Relaxed surfaces of La3Sb5O12 (I-43m)

Miller indices refer to the conventional cell with roughly a = 11.2 Å. A slab's termination, or an adsorbate's site, needn't be the most stable one. Unless it was free, the lattice is the bulk crystal's, which may come from another functional.

A (210) slab (30 La, 120 O and 50 Sb atoms), relaxed in r2SCAN with the first 102 atoms held:
200
Lattice="11.192 0 0 0 25.0261 0 0 0 30.4139" pbc="T T F"
O 6.676 1.519 12.081
O 9.657 2.382 12.179
O 1.237 13.962 12.221
O 1.08 1.59 12.292
O 7.491 20.708 12.262
Sb 0 6.406 12.406
O 7.131 8.516 12.423
O 1.535 8.034 12.583
La 2.798 0 12.704
La 8.394 0 12.704
La 5.596 6.257 12.704
Sb 2.464 12.513 12.704
Sb 8.728 12.513 12.704
La 5.596 18.77 12.704
O 1.535 16.993 12.825
O 7.131 16.51 12.986
Sb 0 18.62 13.003
O 7.491 4.319 13.147
O 1.08 23.436 13.117
O 1.237 11.064 13.187
O 9.657 22.644 13.23
O 6.676 23.507 13.328
O 9.297 10.453 13.391
O 10.112 17.106 13.617
O 4.516 16.895 13.687
O 4.061 22.805 13.713
Sb 0 2.204 13.806
O 4.359 4.522 13.758
Sb 2.792 21.27 13.948
La 5.596 2.503 13.956
Sb 2.804 8.767 13.953
Sb 8.4 8.752 13.958
La 0 15.016 13.956
Sb 8.388 21.275 13.963
Sb 5.596 15.314 14.105
O 10.112 0.624 14.224
O 9.955 12.996 14.153
O 9.657 19.739 14.198
O 4.516 0.413 14.294
O 3.701 7.065 14.52
O 1.08 19.038 14.583
O 6.833 6.454 14.724
O 4.061 19.9 14.681
O 1.895 13.2 14.764
O 6.676 19.108 14.794
O 1.535 1.008 14.925
Sb 5.596 23.924 14.908
O 7.131 0.526 15.086
Sb 3.132 5.005 15.207
Sb 8.06 5.005 15.207
La 0 11.262 15.207
La 2.798 17.518 15.207
La 8.394 17.518 15.207
La 0 23.775 15.207
O 7.131 9.485 15.328
O 1.535 9.002 15.489
Sb 5.596 11.113 15.505
O 6.676 15.929 15.62
O 1.895 21.837 15.65
O 6.833 3.556 15.69
O 4.061 15.137 15.733
O 1.08 15.999 15.831
O 3.701 2.945 15.894
O 4.516 9.598 16.12
O 10.112 9.387 16.19
O 9.657 15.297 16.215
Sb 5.596 19.722 16.309
O 9.955 22.04 16.26
Sb 2.804 1.244 16.461
Sb 8.4 1.259 16.456
La 5.596 7.508 16.458
Sb 2.792 13.767 16.466
Sb 8.388 13.762 16.451
La 0 20.021 16.458
Sb 0 7.806 16.608
O 4.359 5.488 16.656
O 4.061 12.231 16.701
O 4.516 18.142 16.726
O 10.112 17.931 16.797
O 9.297 24.583 17.023
O 6.676 11.53 17.086
O 9.657 12.392 17.184
O 1.237 23.973 17.227
O 7.491 5.692 17.267
O 1.08 11.6 17.297
Sb 0 16.416 17.411
O 7.131 18.527 17.428
O 1.535 18.044 17.589
La 5.596 3.754 17.71
La 2.798 10.01 17.71
La 8.394 10.01 17.71
La 5.596 16.267 17.71
Sb 2.464 22.524 17.71
Sb 8.728 22.524 17.71
O 1.535 1.977 17.83
O 7.131 1.494 17.991
Sb 0 3.605 18.008
O 1.08 8.421 18.122
O 9.657 7.629 18.235
O 7.491 14.329 18.152
O 1.237 21.074 18.193
O 6.676 8.491 18.333
Sb 10.729 8.149 7.759
O 9.491 6.717 8.354
O 1.041 7.06 8.371
O 4.477 6.567 8.62
La 11.041 4.994 9.136
O 10.032 2.988 9.207
Sb 2.832 11.145 9.19
Sb 2.95 23.687 9.224
Sb 5.413 5.057 9.269
O 10.171 9.255 9.293
O 6.684 21.045 9.71
O 3.409 21.826 9.684
O 1.941 9.536 9.784
O 1.716 3.13 9.886
O 6.634 9.408 9.916
La 2.83 7.357 10.021
La 11.147 1.466 10.196
La 8.214 7.807 10.153
O 0.837 16.03 10.188
La 0.032 13.839 10.296
O 4.252 11.074 10.448
O 1.672 12.187 10.444
Sb 8.079 19.996 10.403
O 1.446 24.05 10.384
Sb 5.704 1 10.463
O 6.658 5.953 10.514
O 3.031 18.325 10.574
O 4.156 24.372 10.646
O 6.837 24.401 10.603
O 4.096 4.902 10.822
Sb 2.634 20.278 10.795
O 1.157 5.874 10.928
O 7.164 18.345 10.952
Sb 2.458 16.467 11.131
O 9.712 5.249 11.239
O 10.092 24.456 11.162
La 0.064 9.905 11.285
O 9.967 12.151 11.257
La 5.743 22.506 11.276
Sb 8.397 3.769 11.415
Sb 2.698 3.586 11.514
Sb 5.613 9.861 11.479
O 4.502 8.191 11.601
Sb 11.128 22.896 11.588
O 3.989 1.973 11.695
O 10.11 7.904 11.744
Sb 8.634 16.565 11.726
O 4.28 20.446 11.8
O 9.383 14.761 11.998
O 9.383 20.276 18.416
O 4.28 14.591 18.614
O 10.11 2.107 18.67
O 3.989 8.037 18.718
Sb 8.634 18.472 18.688
O 4.502 1.819 18.813
Sb 11.128 12.141 18.826
Sb 5.613 0.149 18.934
Sb 2.698 6.424 18.9
Sb 8.397 6.242 18.999
La 0.064 0.105 19.129
La 5.743 12.53 19.138
O 9.712 4.762 19.175
O 9.967 22.885 19.157
O 10.092 10.581 19.252
Sb 2.458 18.57 19.283
O 1.157 4.137 19.486
O 7.164 16.691 19.462
O 4.096 5.108 19.592
Sb 2.634 14.759 19.619
O 6.837 10.636 19.811
O 4.156 10.664 19.768
O 3.031 16.712 19.84
O 6.658 4.057 19.9
Sb 5.704 9.011 19.951
O 1.446 10.987 20.03
Sb 8.079 15.041 20.01
O 1.672 22.85 19.97
O 4.252 23.962 19.966
La 0.032 21.198 20.118
La 11.147 8.545 20.218
O 0.837 19.006 20.226
La 8.214 2.203 20.261
La 2.83 2.653 20.393
O 6.634 0.603 20.498
O 1.716 6.88 20.528
O 1.941 0.474 20.63
O 3.409 13.21 20.73
O 6.684 13.992 20.703
O 10.171 0.755 21.121
Sb 5.413 4.953 21.145
O 10.032 7.022 21.207
Sb 2.95 11.35 21.19
Sb 2.832 23.892 21.224
La 11.041 5.017 21.278
O 4.477 3.443 21.794
O 1.041 2.951 22.043
O 9.491 3.293 22.06
Sb 10.729 1.861 22.655

A (332) slab (30 La, 120 O and 50 Sb atoms), relaxed in r2SCAN with the first 80 atoms held:
200
Lattice="15.8279 0 0 0 18.5599 0 0 0 28.6989" pbc="T T F"
O 3.846 11.799 12.033
O 11.982 11.799 12.033
O 3.703 2.639 12.208
O 12.125 2.639 12.208
Sb 2.214 4.319 12.245
Sb 13.613 4.319 12.245
La 5.935 4.218 12.458
La 9.892 4.218 12.458
O 2.318 9.194 12.494
O 13.51 9.194 12.494
O 3.846 5.34 12.612
O 11.982 5.34 12.612
O 4.211 14.831 12.592
O 11.617 14.831 12.592
O 2.171 0.027 12.67
O 13.657 0.027 12.67
O 5.596 9.099 12.695
O 10.232 9.099 12.695
Sb 0 0.542 12.913
O 0 14.233 13.018
Sb 3.965 0.839 13.053
Sb 11.863 0.839 13.053
Sb 7.914 1.146 13.197
O 7.914 5.145 13.394
O 1.531 11.621 13.48
O 14.297 11.621 13.48
O 6.386 2.255 13.72
O 9.441 2.255 13.72
La 1.978 16.029 13.652
La 13.849 16.029 13.652
O 0 17.341 13.771
O 0 7.648 13.862
O 6.383 11.404 13.94
O 9.445 11.404 13.94
Sb 5.699 15.928 13.865
Sb 10.128 15.928 13.865
La 3.957 12.654 14.248
Sb 7.914 12.663 14.243
La 11.871 12.654 14.248
Sb 0 12.656 14.258
O 4.068 16.861 14.419
O 11.76 16.861 14.419
O 4.211 7.7 14.595
O 11.617 7.7 14.595
Sb 5.699 9.381 14.631
Sb 10.128 9.381 14.631
La 1.978 9.28 14.845
La 13.849 9.28 14.845
O 5.596 14.256 14.88
O 10.232 14.256 14.88
O 3.703 1.333 14.978
O 12.125 1.333 14.978
O 4.068 10.402 14.998
O 11.76 10.402 14.998
O 5.743 5.089 15.056
O 10.085 5.089 15.056
O 2.318 14.161 15.081
O 13.51 14.161 15.081
Sb 7.914 5.604 15.299
O 7.914 0.734 15.404
Sb 3.949 5.9 15.439
Sb 11.879 5.9 15.439
Sb 0 6.207 15.583
O 0 10.207 15.78
O 6.383 16.683 15.866
O 9.445 16.683 15.866
La 5.935 2.531 16.038
La 9.892 2.531 16.038
O 1.528 7.317 16.107
O 14.3 7.317 16.107
O 7.914 3.842 16.157
O 7.914 12.71 16.248
Sb 2.214 2.43 16.251
Sb 13.613 2.43 16.251
O 1.531 16.466 16.326
O 14.297 16.466 16.326
Sb 0 17.725 16.629
La 3.957 17.716 16.634
Sb 7.914 17.718 16.644
La 11.871 17.716 16.634
O 3.898 4.266 7.924
O 11.93 4.266 7.924
O 0 3.968 8.526
Sb 5.348 5.356 8.729
Sb 10.48 5.356 8.729
O 0 6.858 8.688
La 1.812 5.657 8.785
La 14.016 5.657 8.785
O 1.572 1.355 9.078
O 14.256 1.355 9.078
O 6.43 0.66 9.344
O 9.398 0.66 9.344
O 0 16.335 9.276
La 3.775 2.453 9.445
La 12.053 2.453 9.445
Sb 7.914 2.004 9.477
O 3.986 6.524 9.508
O 11.842 6.524 9.508
Sb 0 2.431 9.752
O 4.626 16.242 9.903
O 11.202 16.242 9.903
La 1.87 17.696 9.972
La 13.958 17.696 9.972
O 5.611 3.898 10.083
O 10.217 3.898 10.083
O 2.313 3.959 10.347
O 13.515 3.959 10.347
O 4.004 0.218 10.365
O 11.823 0.218 10.365
O 3.987 9.719 10.376
O 11.841 9.719 10.376
O 6.089 13.701 10.413
O 9.739 13.701 10.413
Sb 4.224 14.422 10.637
Sb 11.604 14.422 10.637
Sb 5.663 17.842 10.591
Sb 10.165 17.842 10.591
Sb 0 14.811 10.668
O 7.914 9.286 10.942
O 0 18.455 11.097
Sb 2.427 10.689 11.246
Sb 13.401 10.689 11.246
La 5.937 10.762 11.17
La 9.89 10.762 11.17
Sb 7.914 14.077 11.237
O 1.658 15.728 11.343
O 14.17 15.728 11.343
O 7.914 2.348 11.429
O 6.363 6.572 11.422
O 9.465 6.572 11.422
O 1.516 6.265 11.506
O 14.312 6.265 11.506
La 4.031 7.546 11.633
La 11.797 7.546 11.633
O 7.914 12.2 11.596
Sb 0 7.547 11.825
Sb 7.914 7.6 12.106
O 3.882 3.31 16.843
O 11.946 3.31 16.843
O 3.749 12.685 16.933
O 12.079 12.685 16.933
Sb 2.003 14.467 16.962
Sb 13.825 14.467 16.962
O 2.303 0.682 17.223
O 13.525 0.682 17.223
O 4.258 6.382 17.337
O 11.57 6.382 17.337
La 5.869 14.156 17.296
La 9.959 14.156 17.296
O 2.229 10.179 17.358
O 13.599 10.179 17.358
Sb 4.058 10.786 17.364
Sb 11.77 10.786 17.364
O 5.641 0.622 17.474
O 10.187 0.622 17.474
O 0 5.769 17.728
Sb 0 10.631 17.679
Sb 7.914 11.292 17.76
O 3.639 15.419 17.815
O 12.189 15.419 17.815
O 7.914 15.097 17.938
O 1.523 3.1 18.174
O 14.305 3.1 18.174
O 6.389 12.241 18.448
O 9.439 12.241 18.448
Sb 5.625 7.402 18.476
Sb 10.203 7.402 18.476
La 2.004 7.513 18.471
La 13.824 7.513 18.471
Sb 7.914 4.265 18.603
O 0 8.931 18.609
O 0 17.676 18.568
O 6.458 2.944 18.651
O 9.37 2.944 18.651
Sb 0 4.217 19.003
La 3.89 4.318 19.06
La 11.938 4.318 19.06
O 4.133 8.45 19.088
O 11.695 8.45 19.088
O 4.093 17.832 19.262
O 11.735 17.832 19.262
Sb 5.675 1.027 19.406
Sb 10.153 1.027 19.406
O 5.885 15.654 19.428
O 9.942 15.654 19.428
O 5.741 5.784 19.53
O 10.087 5.784 19.53
Sb 7.914 16.265 19.457
La 1.895 0.826 19.64
La 13.932 0.826 19.64
O 2.265 5.643 19.581
O 13.563 5.643 19.581
Sb 3.949 16.005 19.838
Sb 11.879 16.005 19.838
O 4.072 1.996 19.851
O 11.756 1.996 19.851
Sb 0 16.247 20.02
O 0 1.547 20.379
O 1.618 17.107 20.622
O 14.21 17.107 20.622

A (321) slab (24 La, 96 O and 40 Sb atoms), relaxed in r2SCAN with the first 75 atoms held:
160
Lattice="9.6926 0 0 -3.2309 24.1776 0 0 0 29.34" pbc="T T F"
Sb 4.856 5.181 12.066
La 1.615 11.225 12.066
O 4.325 11.671 12.116
Sb -1.619 17.263 12.06
La 4.846 23.314 12.066
O 2.516 9.044 12.345
O -0.714 11.643 12.281
O 0.364 17.492 12.258
O 7.556 8.887 12.403
O 5.929 21.23 12.429
O 2.516 23.586 12.449
Sb -1.808 21.207 12.546
O -2.137 23.427 12.5
O 4.325 14.678 12.695
La 4.846 9.067 12.814
La 1.615 15.111 12.814
O 5.929 2.651 12.942
Sb 7.884 2.765 12.903
O -0.714 14.643 12.858
O 6.826 13.008 13.273
Sb 1.808 18.791 13.383
O 8.423 0.985 13.52
Sb 1.612 0.872 13.559
Sb 4.843 12.951 13.571
O 3.595 0.586 13.658
Sb 7.884 7.114 13.74
O 1.962 12.928 13.688
O 3.91 4.847 13.802
O 5.929 7.204 13.819
O 2.516 17.033 13.882
O 3.91 19.387 13.9
O -2.137 17.158 13.995
Sb 1.808 23.14 14.22
La 8.077 10.794 14.31
La 4.846 16.838 14.31
O 3.91 22.394 14.479
Sb 1.808 4.698 14.577
O 5.747 10.399 14.564
O 1.094 10.528 14.671
O 8.423 8.538 14.973
La 4.846 2.59 15.057
O 7.556 3.036 15.107
Sb 1.612 8.628 15.051
La -1.615 14.679 15.057
Sb 4.856 20.724 15.057
O 3.595 8.857 15.25
O 5.747 0.409 15.336
O 2.516 3.008 15.272
O 1.094 0.252 15.394
O -0.533 12.595 15.42
O 5.747 14.952 15.44
Sb 1.423 12.572 15.538
O 1.094 14.792 15.492
O 7.556 6.044 15.686
La 8.077 0.432 15.805
O 2.516 6.008 15.85
La 4.846 6.476 15.805
O 5.929 18.194 15.934
Sb -1.808 18.307 15.894
O 0.364 4.373 16.264
Sb 5.039 10.156 16.375
Sb 1.612 16.415 16.55
O -1.269 16.528 16.511
Sb 8.074 4.316 16.562
O 3.595 16.129 16.649
O 5.192 4.293 16.679
Sb -1.808 22.657 16.731
O 3.91 20.389 16.794
O 5.929 22.747 16.81
O 5.747 8.399 16.873
O 7.14 10.752 16.891
O 1.094 8.523 16.986
Sb 5.039 14.505 17.212
La 1.615 2.159 17.301
La 8.077 8.203 17.301
O -2.18 22.346 7.981
Sb 5.603 22.041 8.193
La -1.335 19.871 9.111
Sb 8.332 1.318 9.176
O -0.535 17.891 9.169
O 5.914 20.418 9.151
O 1.026 20.363 9.398
O 4.064 17.787 9.542
O 0.412 1.912 9.572
O 5.653 23.614 9.644
La 1.597 17.879 9.83
La -1.368 23.692 9.77
O 3.018 10.119 10.016
O 0.995 23.436 10.035
Sb 4.633 11.269 10.125
Sb 4.506 16.105 10.526
Sb 1.857 3.296 10.6
Sb 2.289 8.243 10.611
O 3.554 21.718 10.586
O 5.782 9.851 10.679
O -1.367 21.635 10.711
O 2.624 1.535 10.839
O 2.567 15.922 10.845
Sb 1.598 21.602 10.827
O 7.459 1.535 10.93
O 0.372 9.216 10.905
Sb 8.222 9.912 10.872
O 3.839 3.833 11.043
O 0.837 13.28 11.047
La 4.804 19.507 11.11
La 4.874 1.207 11.288
Sb -1.094 13.449 11.386
O 3.926 6.907 11.595
O 2.487 19.12 11.611
O -2.042 19.197 11.648
O 5.18 17.268 11.998
O 7.095 13.609 17.243
Sb 1.798 20.222 17.319
O 9 1.69 17.689
O 4.359 1.881 17.714
Sb -1.386 12.207 17.715
O -1.26 24.112 17.94
O -2.102 18.613 17.986
La 1.658 6.13 18.117
Sb 1.565 23.924 18.068
O 4.18 6.4 18.249
La 4.858 18.128 18.152
O 2.469 18.593 18.163
O 6.767 0.161 18.335
O -0.683 6.295 18.28
O 1.155 15.793 18.397
O 5.832 15.914 18.352
Sb 4.871 3.652 18.496
O 2.388 21.717 18.534
O -2.089 21.636 18.557
Sb 1.352 9.604 18.745
O 2.861 3.926 18.784
La 4.914 21.778 18.835
O -0.541 9.505 18.936
La -1.598 16.25 18.882
Sb 4.978 7.933 19.044
O 0.372 19.988 19.017
O -0.758 13.916 19.185
O 6.712 7.178 19.28
Sb 8.119 1.264 19.383
O 2.03 7.971 19.5
Sb -1.635 19.869 19.517
Sb 1.058 14.29 19.772
O 6.078 19.831 19.763
O 0.52 4.598 19.874
O 0.9 23.731 19.921
O 5.793 23.793 19.878
O 1.351 1.816 19.971
Sb 8.247 5.693 19.994
La -1.566 23.493 20.144
La 1.401 17.828 20.254
O -1.08 18.153 20.325
O 3.892 18.011 20.391
Sb 1.929 3.52 20.607
La 1.426 21.426 20.712
O 0.542 15.717 20.922
O -1.044 21.23 20.898
O 3.822 21.171 20.858
Sb 4.092 19.417 21.737
O 2.06 19.425 21.842

A (310) slab (18 La, 72 O and 30 Sb atoms), relaxed in r2SCAN with the first 52 atoms held:
120
Lattice="11.192 0 0 -5.596 17.6962 0 0 0 27.509" pbc="T T F"
O 7.131 7.536 11.641
O -1.08 16.759 11.574
O 4.516 16.56 11.673
Sb 2.464 3.539 11.927
Sb 8.728 3.539 11.927
Sb -2.804 12.391 11.935
Sb 2.792 12.384 11.92
O -1.08 8.215 12.182
O 1.535 17.239 12.214
O 4.516 8.016 12.281
O -1.535 10.904 12.385
O -4.061 16.784 12.441
Sb 5.596 15.147 12.496
O 1.237 2.173 12.611
La 0 6.194 12.812
O 4.061 11.132 12.84
La 0 15.042 12.812
O 9.297 1.597 12.898
Sb 5.596 6.51 12.918
O 1.08 10.264 12.865
O 6.676 10.364 13.064
O -1.237 4.222 13.294
O 1.895 13.186 13.525
Sb 2.804 0.007 13.693
La -2.798 8.848 13.697
La 2.798 8.848 13.697
Sb 2.804 17.689 13.701
O 1.895 4.51 13.87
O -1.237 13.474 14.1
O 6.676 7.333 14.33
O 1.08 7.432 14.529
Sb 5.596 11.186 14.476
O -1.895 16.099 14.496
La 0 2.654 14.582
O 4.061 6.565 14.554
La 0 11.503 14.582
O 1.237 15.523 14.784
Sb 5.596 2.549 14.898
O 7.131 0.912 14.953
O -1.535 6.792 15.009
O 4.516 9.68 15.113
O 1.535 0.457 15.18
O -1.08 9.481 15.212
Sb 2.792 5.312 15.474
Sb 8.388 5.305 15.46
Sb -2.464 14.157 15.467
Sb 2.464 14.157 15.467
O 4.516 1.136 15.721
O 10.112 0.937 15.82
O 7.131 10.16 15.753
O 4.061 3.825 15.924
O 1.535 9.705 15.98
Sb 5.164 16.348 7.694
O 3.979 14.914 8.411
O -4.506 15.327 8.392
Sb 2.709 1.689 8.547
O -1.137 14.987 8.733
O 1.482 0.311 9.09
O 1.182 6.612 9.067
O 4.404 17.548 9.078
La 0.18 4.663 9.349
La 5.544 13.371 9.439
Sb -0.22 13.52 9.491
O 3.587 8.727 9.624
O 1.084 17.653 9.583
O 3.984 0.859 9.689
O 1.856 2.964 9.839
La -2.778 16.046 9.934
O 4.329 11.603 10.03
La 2.675 16.129 10.084
Sb 2.768 7.116 10.19
O 7.374 11.631 10.429
O 9.976 3.049 10.541
Sb 8.749 7.519 10.55
O 1.059 14.422 10.682
O -1.695 5.778 10.838
La 5.344 9.929 10.846
La -0.062 0.828 10.884
Sb 5.607 0.645 10.998
O -1.467 13.592 11.093
O -4.444 14.543 11.053
Sb 0.149 9.653 11.311
O 1.158 4.897 11.362
O 1.5 7.982 11.594
O 4.051 13.903 11.582
Sb 0.076 8.025 16.049
O 1.292 12.687 16.148
O 6.76 3.232 16.335
O 9.721 4.152 16.301
La 5.505 7.979 16.295
Sb 5.561 17.02 16.333
La -0.059 16.83 16.431
O -1.738 11.998 16.541
O 1.045 3.239 16.791
Sb -2.503 10.223 16.937
O -1.191 14.678 16.855
O 7.436 6.001 17.218
La 2.604 1.43 17.305
La 8.392 1.609 17.39
Sb 2.649 10.629 17.36
O 3.787 16.832 17.548
O 4.132 6.303 17.555
O 1.683 14.809 17.631
O -4.623 17.663 17.825
Sb -0.238 4.149 17.934
La 5.403 4.137 18.004
O 7.124 8.648 17.99
La 0.074 13.087 18.018
O 3.691 8.932 18.116
O 4.339 0.038 18.273
O 1.174 11.081 18.518
O 1.393 17.472 18.454
O 9.96 2.721 18.66
O 6.625 2.389 18.941
Sb 7.615 7.065 18.933
Sb 2.643 16.046 18.861
O 3.954 2.642 19.01
Sb 3.827 7.271 19.188
Sb 5.224 1.16 19.631
O 5.768 6.746 19.582

A (431) slab (30 La, 120 O and 50 Sb atoms), relaxed in r2SCAN with the first 73 atoms held:
200
Lattice="9.6926 0 0 3.2309 32.9485 0 0 0 26.5002" pbc="T T F"
O 3.595 18.579 11.201
O 7.556 15.738 11.38
O 2.516 15.688 11.54
La 4.846 16.157 11.538
La 8.077 24.395 11.538
Sb 11.501 32.896 11.472
O 7.14 5.846 11.59
Sb 1.423 8.109 11.734
O 9.16 22.286 11.71
O 3.91 32.13 11.662
O 9.16 8.192 11.821
O 10.056 14.021 11.804
Sb 11.115 22.252 11.825
O 5.747 24.631 11.944
O 10.787 24.467 11.981
Sb 8.074 13.937 12.095
Sb 4.856 30.414 12.087
O 5.192 13.904 12.21
Sb 5.039 5.627 12.348
Sb 5.039 19.77 12.439
La 8.077 3.485 12.635
La 1.615 11.722 12.635
O 8.978 1.287 12.715
O 1.094 3.925 12.725
O 5.929 27.815 12.729
Sb 7.884 27.932 12.701
O 4.325 1.125 12.758
O 5.747 17.975 12.776
O 5.747 3.882 12.887
O 8.978 11.306 12.853
O 10.787 18.088 12.899
O 4.325 11.424 12.971
O 7.14 20.317 13.007
O 1.962 9.415 13.091
La 1.615 1.267 13.184
Sb 4.843 9.498 13.177
La 8.077 17.741 13.184
Sb 11.305 25.987 13.182
O 8.423 26.103 13.153
O 3.595 25.693 13.255
O 6.826 9.708 13.396
O 1.094 6.867 13.575
O 5.747 6.817 13.734
La 8.077 7.287 13.733
La 1.615 15.524 13.733
Sb 5.039 24.025 13.667
O 3.91 29.924 13.785
O 2.698 13.415 13.905
O 7.14 23.26 13.857
Sb 7.884 32.187 13.929
O 3.595 5.15 13.999
Sb 4.654 13.382 14.02
O 5.929 32.27 14.015
O 8.978 15.76 14.139
O 4.325 15.597 14.175
Sb 1.612 5.066 14.29
Sb 8.087 21.543 14.281
O 8.423 5.033 14.405
Sb 11.501 29.705 14.543
Sb 8.27 10.899 14.634
La 4.846 2.851 14.83
La 4.846 27.563 14.83
O 9.16 18.945 14.924
Sb 11.115 19.061 14.896
O 5.747 25.365 14.909
O 7.556 28.002 14.92
O 2.516 2.435 15.048
O 8.978 9.104 14.971
O 10.787 25.203 14.953
O 4.325 9.218 15.094
O 12.209 27.959 15.082
O 7.556 2.554 15.166
O 10.371 11.447 15.202
O 6.367 29.431 6.635
Sb 7.454 30.61 7.658
O 6.034 2.532 7.815
Sb 7.931 23.29 8.08
La 4.593 29.159 8.198
O 6.321 12.094 8.322
O 12.079 28.608 8.341
La 11.411 21.077 8.412
O 9.037 21.706 8.352
O 2.52 19.09 8.541
O 4.089 21.6 8.535
O 5.739 31.342 8.479
O 0.897 2.511 8.592
Sb 4.987 3.873 8.592
Sb 8.033 12.869 8.553
O 7.263 19.076 8.557
La 8.177 2.349 8.843
Sb 7.802 27.308 8.848
La 4.805 19.152 8.86
O 5.651 27.354 8.889
O 6.604 4.924 8.984
Sb 1.661 10.914 9
O 9.138 11.272 8.977
O 7.814 29.296 9.105
O 3.707 10.241 9.228
O 9.013 24.42 9.23
Sb 7.712 17.294 9.342
O 4.001 24.604 9.42
O 9.907 27.183 9.421
La 1.779 0.237 9.475
O 6.721 8.018 9.549
La 11.304 25.174 9.518
O 5.763 17.08 9.603
O 6.691 22.88 9.619
O 8.968 0.424 9.704
O 3.836 14.408 9.655
Sb 7.753 6.344 9.805
O 4.127 0.417 9.906
Sb 4.786 8.76 9.981
Sb 1.913 14.57 10.042
Sb 4.586 22.835 10.012
O 11.588 22.791 10.015
Sb 1.349 3.7 10.134
Sb 11.203 28.55 10.051
La 4.901 12.453 10.17
O 2.178 12.378 10.284
La 8.047 20.58 10.346
O 9.077 3.764 10.485
O 7.544 12.807 10.528
O 1.073 9.904 10.587
O 5.725 20.214 10.692
O 10.795 20.31 10.746
O 4.052 29.302 10.709
O 5.804 10.163 10.828
O 7.511 26.821 10.772
O 12.171 26.913 10.753
O 6.82 1.708 10.948
La 8.137 10.168 10.878
O 8.4 18.319 10.916
Sb 11.334 18.376 10.873
La 4.857 26.641 10.907
Sb 4.798 1.812 10.973
O 2.104 2.108 11.011
O 5.306 0.655 15.157
Sb 8.089 0.306 15.337
O 6.771 16.785 15.444
Sb 4.816 17.027 15.447
La 1.759 9.121 15.474
O 1.829 17.28 15.542
La 8.173 25.469 15.471
O 0.364 0.837 15.565
Sb 8.202 15.133 15.838
O 7.613 31.137 15.752
O 12.19 31.154 15.764
La 5.03 6.833 16.038
O 7.172 21.022 15.965
La 4.967 31.28 15.983
Sb 8.078 4.165 16.131
O 10.35 14.463 16.098
Sb 11.066 23.474 16.064
O 7.488 7.039 16.163
O 2.715 7.107 16.22
O 10.186 29.443 16.229
O 9.142 23.455 16.392
O 6.108 4.549 16.509
Sb 8.285 28.864 16.59
Sb 1.656 1.859 16.747
O 5.117 29.05 16.672
Sb 4.776 10.274 16.85
Sb 10.909 12.639 16.755
Sb 4.846 24.588 16.81
Sb 4.597 20.449 16.916
O 9.113 27.008 16.93
O 4.11 15.788 16.957
O 4.234 26.383 17.01
Sb 8.334 8.496 17.054
O 8.792 16.456 17.137
La 7.963 18.732 17.057
La 11.45 26.879 17.11
O 7.529 0.215 17.162
O 2.604 0.27 17.161
O 10.069 7.595 17.17
O 2.888 10.226 17.162
Sb 1.707 5.937 17.326
O 4.493 2.432 17.387
O 5.688 18.894 17.414
O 6.683 24.588 17.401
O 5.444 8.592 17.505
O 11.562 24.553 17.548
La 8.258 32.769 17.452
O 2.656 19.946 17.634
O 3.718 5.227 17.667
La 11.071 16.402 17.679
O 9.483 12.093 17.783
La 7.566 22.388 17.839
Sb 3.938 14.089 17.903
O 9.287 20.739 18.063
La 11.285 30.838 18.065
O 5.41 21.652 18.192
Sb 5.112 3.985 18.253
O 4.072 30.95 18.332
O 12.303 28.601 18.445
O 10.203 18.294 18.574
Sb 4.532 29.061 18.568
O 9.249 31.308 18.707
O 2.553 14.767 18.965
Sb 10.9 20.064 18.982
